Relaxed structures: P63/mmc Co(0001) on P63mc Ru7B3(0001)

9 cells of Co(0001) on 1 of Ru7B3(0001), with [1-210] along [11-20]; the film is strained by +0.7% and +0.7% in the plane and −0.8% along its normal. The learned potential PET-MAD placed the film on the substrate, for up to three pairs of terminations. DFT then relaxed up to 6 Å on each side of the interface, with the rest of the substrate held and the rest of the film rigid, and the same atoms of each slab alone.

The interface (B15Co54Ru35), relaxed in r2SCAN+rVV10:
104
Lattice="7.4536 0 0 -3.7268 6.455 0 0 0 35.84" pbc="T T F"
B 2.046 1.179 6.849
B 5.413 1.178 6.85
B 3.731 4.094 6.851
Ru 0.003 1.609 7.073
Ru -2.332 5.648 7.074
Ru 2.337 5.647 7.075
Ru 3.727 0.47 7.702
Ru 2.274 2.991 7.702
Ru 5.185 2.991 7.699
Ru 0.003 4.304 7.769
B 0.001 2.462 8.939
B -1.594 5.22 8.94
B 1.595 5.223 8.94
Ru 1.399 0.806 9.232
Ru 6.054 0.808 9.231
Ru 3.728 4.838 9.233
Ru 3.724 2.15 10.035
Ru -1.411 3.486 10.131
Ru 1.411 3.488 10.131
Ru -0.001 5.93 10.131
B 2.124 1.225 11.208
B 5.33 1.225 11.207
B 3.726 4.003 11.208
Ru 0 1.571 11.637
Ru -2.366 5.67 11.637
Ru 2.366 5.67 11.637
Ru 0 4.303 12.402
Ru 3.73 0.549 12.478
Ru 5.115 2.95 12.479
Ru 2.342 2.951 12.476
B 0 2.452 13.553
B -1.603 5.23 13.552
B 1.603 5.23 13.552
Ru 1.386 0.8 13.947
Ru 6.069 0.8 13.947
Ru 3.727 4.855 13.946
Ru 3.73 2.151 14.775
Ru -1.38 3.507 14.832
Ru 1.382 3.507 14.831
Ru 0.001 5.897 14.833
B 2.116 1.223 15.955
B 5.339 1.222 15.958
B 3.726 4.012 15.955
Ru 0.001 1.594 16.186
Ru -2.349 5.66 16.189
Ru 2.348 5.659 16.188
Ru 0.002 4.303 17.004
Ru 3.726 0.531 17.166
Ru 2.321 2.965 17.168
Ru 5.131 2.964 17.165
Co 0 1.48 18.676
Co -2.444 5.711 18.678
Co 2.443 5.71 18.678
Co 2.418 1.394 19.201
Co 5.039 1.393 19.201
Co -1.217 3.599 19.248
Co 3.728 3.659 19.202
Co -0.001 5.709 19.248
Co 1.217 3.598 19.25
Co 0 0 20.827
Co -1.202 2.136 21.1
Co 1.203 2.136 21.1
Co 3.727 2.15 21.093
Co -2.478 4.344 21.1
Co 2.478 4.344 21.099
Co -1.275 6.428 21.1
Co 1.275 6.427 21.1
Co 0 4.303 21.223
Co 0.001 1.418 23.116
Co 2.489 1.436 23.119
Co 4.966 1.436 23.119
Co -1.256 3.577 23.126
Co 1.257 3.577 23.126
Co 3.728 3.58 23.119
Co -2.497 5.744 23.115
Co 2.498 5.744 23.115
Co 0.001 5.754 23.126
Co 0 0 25.088
Co 2.484 0 25.088
Co 4.969 0 25.088
Co -1.243 2.151 25.088
Co 1.242 2.151 25.088
Co 3.727 2.151 25.088
Co -2.485 4.303 25.088
Co 0 4.303 25.088
Co 2.484 4.303 25.088
Co 0 1.434 27.073
Co 2.484 1.434 27.073
Co 4.969 1.434 27.073
Co -1.243 3.586 27.073
Co 1.242 3.586 27.073
Co 3.727 3.586 27.073
Co -2.485 5.737 27.073
Co 0 5.737 27.073
Co 2.484 5.737 27.073
Co 0 0 29.058
Co 2.484 0 29.058
Co 4.969 0 29.058
Co -1.243 2.151 29.058
Co 1.242 2.151 29.058
Co 3.727 2.151 29.058
Co -2.485 4.303 29.058
Co 0 4.303 29.058
Co 2.484 4.303 29.058

The strained slab of P63/mmc Co(0001) alone (Co54), relaxed in r2SCAN+rVV10:
54
Lattice="7.4536 0 0 -3.7268 6.455 0 0 0 23.04" pbc="T T F"
Co 0.003 1.43 6.586
Co 2.488 1.43 6.586
Co 4.972 1.43 6.586
Co -1.239 3.582 6.586
Co 1.246 3.582 6.586
Co 3.73 3.582 6.586
Co -2.481 5.734 6.586
Co 0.003 5.734 6.586
Co 2.488 5.734 6.586
Co -1.24 2.148 8.499
Co 1.245 2.148 8.499
Co 3.729 2.148 8.499
Co -2.482 4.3 8.499
Co 0.002 4.3 8.499
Co 2.487 4.3 8.499
Co -3.724 6.451 8.499
Co -1.24 6.451 8.499
Co 1.245 6.451 8.499
Co 0.001 1.432 10.555
Co 2.485 1.432 10.555
Co 4.97 1.432 10.555
Co -1.242 3.583 10.555
Co 1.243 3.583 10.555
Co 3.728 3.583 10.555
Co -2.484 5.735 10.555
Co 0.001 5.735 10.555
Co 2.485 5.735 10.555
Co 1.241 2.15 12.512
Co 3.725 2.15 12.512
Co 6.21 2.15 12.512
Co -0.001 4.302 12.512
Co 2.483 4.302 12.512
Co 4.968 4.302 12.512
Co -1.244 6.454 12.512
Co 1.241 6.454 12.512
Co 3.726 6.454 12.512
Co -0.001 1.433 14.498
Co 2.483 1.433 14.498
Co 4.968 1.433 14.498
Co -1.244 3.585 14.498
Co 1.241 3.585 14.498
Co 3.726 3.585 14.498
Co -2.486 5.736 14.498
Co -0.001 5.736 14.498
Co 2.483 5.736 14.498
Co 1.241 2.15 16.483
Co 3.725 2.15 16.483
Co 6.21 2.15 16.483
Co -0.001 4.302 16.483
Co 2.483 4.302 16.483
Co 4.968 4.302 16.483
Co -1.244 6.454 16.483
Co 1.241 6.454 16.483
Co 3.726 6.454 16.483

The interface (B15Co54Ru35), relaxed in r2SCAN+rVV10:
104
Lattice="7.4536 0 0 -3.7268 6.455 0 0 0 35.84" pbc="T T F"
Ru 3.722 2.145 6.914
Ru -1.298 3.55 6.986
Ru 1.302 3.549 6.987
Ru 0.004 5.793 6.987
B 2.018 1.162 7.566
B 5.436 1.162 7.56
B 3.728 4.12 7.563
Ru 0 1.593 8.24
Ru -2.344 5.653 8.24
Ru 2.346 5.654 8.242
Ru 3.727 0.63 9.127
Ru 2.413 2.906 9.128
Ru 5.037 2.905 9.126
Ru -0.006 4.303 9.145
B 0.001 2.413 10.192
B -1.639 5.246 10.198
B 1.634 5.247 10.193
Ru 1.386 0.799 10.612
Ru 6.066 0.799 10.612
Ru 3.726 4.852 10.613
Ru 3.725 2.151 11.441
Ru -1.373 3.508 11.452
Ru 1.368 3.511 11.453
Ru -0.002 5.885 11.455
B 2.124 1.225 12.574
B 5.329 1.226 12.572
B 3.727 4.001 12.575
Ru -0.001 1.611 12.927
Ru -2.328 5.646 12.926
Ru 2.329 5.647 12.927
Ru 3.727 0.499 13.786
Ru 2.297 2.976 13.786
Ru 5.157 2.976 13.786
Ru 0 4.303 13.807
B 0 2.466 14.958
B -1.588 5.22 14.957
B 1.591 5.219 14.958
Ru 1.424 0.82 15.107
Ru 6.029 0.82 15.108
Ru 3.729 4.81 15.107
Ru 3.728 2.15 16.188
Ru -1.455 3.462 16.199
Ru 1.456 3.461 16.198
Ru 0.003 5.983 16.198
Ru -0.001 1.551 17.188
Ru -2.379 5.678 17.188
Ru 2.383 5.676 17.188
B 2.139 1.239 17.273
B 5.311 1.232 17.275
B 3.729 3.982 17.273
Co 3.725 0.668 18.609
Co 2.445 2.893 18.61
Co 5.011 2.89 18.61
Co 1.234 0.711 19.212
Co 6.218 0.711 19.212
Co 0.001 2.936 19.18
Co -1.182 4.984 19.179
Co 1.184 4.984 19.18
Co 3.728 5.029 19.212
Co 3.729 2.149 20.766
Co 2.534 0.01 21.037
Co 4.923 0.01 21.038
Co 1.279 2.184 21.038
Co 6.178 2.184 21.039
Co 2.474 4.254 21.037
Co 4.984 4.254 21.037
Co -3.725 6.452 21.119
Co 0.002 4.301 21.163
Co 1.248 0.718 23.074
Co 3.728 0.733 23.062
Co 6.207 0.718 23.074
Co 0.001 2.851 23.075
Co 2.5 2.859 23.061
Co 4.955 2.858 23.062
Co -1.255 5.027 23.074
Co 1.257 5.027 23.075
Co 3.727 5.013 23.074
Co -1.241 2.149 25.037
Co 1.244 2.149 25.037
Co 3.728 2.149 25.037
Co -2.483 4.301 25.037
Co 0.002 4.301 25.037
Co 2.486 4.301 25.037
Co -3.725 6.452 25.037
Co -1.241 6.452 25.037
Co 1.244 6.452 25.037
Co 1.244 0.715 27.022
Co 3.728 0.715 27.022
Co 6.213 0.715 27.022
Co 0.002 2.866 27.022
Co 2.486 2.866 27.022
Co 4.971 2.866 27.022
Co -1.241 5.018 27.022
Co 1.244 5.018 27.022
Co 3.728 5.018 27.022
Co -1.241 2.149 29.007
Co 1.244 2.149 29.007
Co 3.728 2.149 29.007
Co -2.483 4.301 29.007
Co 0.002 4.301 29.007
Co 2.486 4.301 29.007
Co -3.725 6.452 29.007
Co -1.241 6.452 29.007
Co 1.244 6.452 29.007
